Relaxed surfaces of Ir2Rh4P (P4/mmm)

Miller indices refer to the conventional cell with roughly a = 3.9 Å, c = 6.5 Å. A slab's termination, or an adsorbate's site, needn't be the most stable one. Unless it was free, the lattice is the bulk crystal's, which may come from another functional.

A (100) slab (4 Ir, 2 P and 8 Rh atoms), relaxed in RPBE with the first 7 atoms held:
14
Lattice="3.8893 0 0 0 6.7326 0 0 0 20.1739" pbc="T T F"
Ir 1.945 0 9.115
Rh 0 1.954 9.115
Rh 0 4.779 9.115
Ir 0 0 11.059
Rh 1.945 1.954 11.059
P 0 3.366 11.059
Rh 1.945 4.779 11.059
P 0 3.366 7.121
Rh 1.945 1.969 7.243
Rh 1.945 4.763 7.243
Ir 0 0 7.285
Ir 1.945 0 12.859
Rh 0 1.895 12.96
Rh 0 4.837 12.96

A (100) slab (4 Ir, 2 P and 8 Rh atoms), relaxed in RPBE with the first 7 atoms held:
14
Lattice="3.8893 0 0 0 6.7326 0 0 0 20.1739" pbc="T T F"
P 0 3.366 5.871
Ir 0 0 6.035
Rh 1.945 1.969 5.993
Rh 1.945 4.763 5.993
Ir 1.945 0 7.865
Rh 0 1.954 7.865
Rh 0 4.779 7.865
Ir 0 0 9.769
Rh 1.945 1.998 9.801
Rh 1.945 4.734 9.801
P 0 3.366 9.982
Ir 1.945 0 11.59
Rh 0 1.818 11.751
Rh 0 4.914 11.751

A (100) slab (4 Ir, 2 P and 8 Rh atoms), relaxed in RPBE with the first 7 atoms held:
14
Lattice="3.8893 0 0 0 6.7326 0 0 0 20.1739" pbc="T T F"
Rh 0 1.895 5.964
Rh 0 4.837 5.964
Ir 1.945 0 6.065
Ir 0 0 7.865
Rh 1.945 1.954 7.865
P 0 3.366 7.865
Rh 1.945 4.779 7.865
Rh 0 1.96 9.818
Rh 0 4.773 9.818
Ir 1.945 0 9.853
Ir 0 0 11.656
Rh 1.945 1.972 11.695
Rh 1.945 4.761 11.695
P 0 3.366 11.816

A (100) slab with N added as an adsorbate (8 Ir, 1 N, 4 P and 16 Rh atoms), relaxed in RPBE with the first 14 atoms held:
29
Lattice="3.8893 6.7326 0 -3.8893 6.7326 0 0 0 20.1739" pbc="T T F"
Rh 0 1.895 5.964
Rh 0 4.837 5.964
Rh 0 8.628 5.964
Rh 0 11.57 5.964
Ir -1.945 6.733 6.065
Ir 1.945 6.733 6.065
Ir 0 0 7.865
P 0 3.366 7.865
Rh -1.945 4.779 7.865
Rh 1.945 4.779 7.865
Ir 0 6.733 7.865
Rh -1.945 8.687 7.865
Rh 1.945 8.687 7.865
P 0 10.099 7.865
Ir -1.945 6.734 9.708
Rh -0.015 1.946 9.806
Rh 0.013 4.783 9.805
Rh 0.015 8.678 9.806
Rh -0.013 11.516 9.805
Ir 1.945 6.732 9.9
Rh 1.945 4.842 11.708
Rh 1.945 8.621 11.71
P 0 3.364 11.782
Rh -1.945 4.656 11.795
Ir -3.717 6.733 11.78
Ir -0.172 6.733 11.779
Rh -1.945 8.81 11.778
P 0 10.097 11.782
N -1.945 6.707 12.554

A (100) slab with N added as an adsorbate (8 Ir, 1 N, 4 P and 16 Rh atoms), relaxed in RPBE with the first 14 atoms held:
29
Lattice="3.8893 6.7326 0 -3.8893 6.7326 0 0 0 20.1739" pbc="T T F"
P 0 3.366 5.871
P 0 10.099 5.871
Ir 0 0 6.035
Rh -1.945 4.763 5.993
Rh 1.945 4.763 5.993
Ir 0 6.733 6.035
Rh -1.945 8.702 5.993
Rh 1.945 8.702 5.993
Rh 0 1.954 7.865
Rh 0 4.779 7.865
Ir -1.945 6.733 7.865
Ir 1.945 6.733 7.865
Rh 0 8.687 7.865
Rh 0 11.511 7.865
Rh 1.945 4.721 9.741
Rh 1.945 8.715 9.738
Rh -1.945 4.731 9.785
Ir -0.008 6.702 9.773
Ir 0.008 13.435 9.773
Rh -1.945 8.725 9.911
P 0.003 3.339 9.951
P -0.003 10.072 9.951
Ir -1.945 6.707 11.617
Rh -0.017 4.876 11.732
Ir 1.945 6.625 11.708
Rh 0.017 11.609 11.732
Rh -0.124 1.88 11.8
Rh 0.124 8.612 11.8
N 1.945 8.197 12.672

A (100) slab with O added as an adsorbate (8 Ir, 1 O, 4 P and 16 Rh atoms), relaxed in RPBE with the first 14 atoms held:
29
Lattice="3.8893 6.7326 0 -3.8893 6.7326 0 0 0 20.1739" pbc="T T F"
P 0 3.366 5.871
P 0 10.099 5.871
Ir 0 0 6.035
Rh -1.945 4.763 5.993
Rh 1.945 4.763 5.993
Ir 0 6.733 6.035
Rh -1.945 8.702 5.993
Rh 1.945 8.702 5.993
Rh 0 1.954 7.865
Rh 0 4.779 7.865
Ir -1.945 6.733 7.865
Ir 1.945 6.733 7.865
Rh 0 8.687 7.865
Rh 0 11.511 7.865
Rh 1.945 8.726 9.738
Rh -1.945 4.733 9.801
Rh 1.945 4.74 9.765
Ir 0.005 6.714 9.769
Ir -0.005 13.446 9.769
Rh -1.945 8.732 9.915
P -0.001 3.347 9.964
P 0.001 10.08 9.964
Ir -1.945 6.707 11.593
Rh -0.005 4.893 11.736
Ir 1.945 6.664 11.661
Rh 0.005 11.625 11.736
Rh -0.071 1.831 11.763
Rh 0.071 8.563 11.763
O 1.945 8.125 12.886

A (100) slab with O added as an adsorbate (8 Ir, 1 O, 4 P and 16 Rh atoms), relaxed in RPBE with the first 14 atoms held:
29
Lattice="3.8893 6.7326 0 -3.8893 6.7326 0 0 0 20.1739" pbc="T T F"
P 0 3.366 5.871
P 0 10.099 5.871
Ir 0 0 6.035
Rh -1.945 4.763 5.993
Rh 1.945 4.763 5.993
Ir 0 6.733 6.035
Rh -1.945 8.702 5.993
Rh 1.945 8.702 5.993
Rh 0 1.954 7.865
Rh 0 4.779 7.865
Ir -1.945 6.733 7.865
Ir 1.945 6.733 7.865
Rh 0 8.687 7.865
Rh 0 11.511 7.865
Ir 0 0.012 9.805
P 0 3.366 9.845
Rh -1.936 4.741 9.814
Rh 1.936 4.741 9.814
Ir 0 6.72 9.806
Rh -1.953 8.724 9.815
Rh 1.953 8.724 9.815
P 0 10.098 9.979
Ir -1.945 6.732 11.611
Ir 1.945 6.732 11.611
Rh 0 8.541 11.745
Rh 0 11.656 11.745
Rh 0 1.868 11.832
Rh 0 4.862 11.83
O 0 3.366 13.009

A (100) slab with O added as an adsorbate (8 Ir, 1 O, 4 P and 16 Rh atoms), relaxed in RPBE with the first 14 atoms held:
29
Lattice="3.8893 6.7326 0 -3.8893 6.7326 0 0 0 20.1739" pbc="T T F"
P 0 3.366 5.871
P 0 10.099 5.871
Ir 0 0 6.035
Rh -1.945 4.763 5.993
Rh 1.945 4.763 5.993
Ir 0 6.733 6.035
Rh -1.945 8.702 5.993
Rh 1.945 8.702 5.993
Rh 0 1.954 7.865
Rh 0 4.779 7.865
Ir -1.945 6.733 7.865
Ir 1.945 6.733 7.865
Rh 0 8.687 7.865
Rh 0 11.511 7.865
Rh 1.945 4.723 9.766
Rh -1.945 4.785 9.84
Ir -3.878 6.733 9.834
Ir -0.011 6.733 9.834
Rh -1.945 8.68 9.84
Rh 1.945 8.742 9.766
P 0 3.366 9.895
P 0 10.099 9.895
Ir 1.945 6.733 11.561
Rh -0.1 1.918 11.72
Rh 0.1 4.815 11.72
Ir -1.945 6.733 11.681
Rh 0.1 8.65 11.72
Rh -0.1 11.547 11.72
O -1.945 6.733 13.44
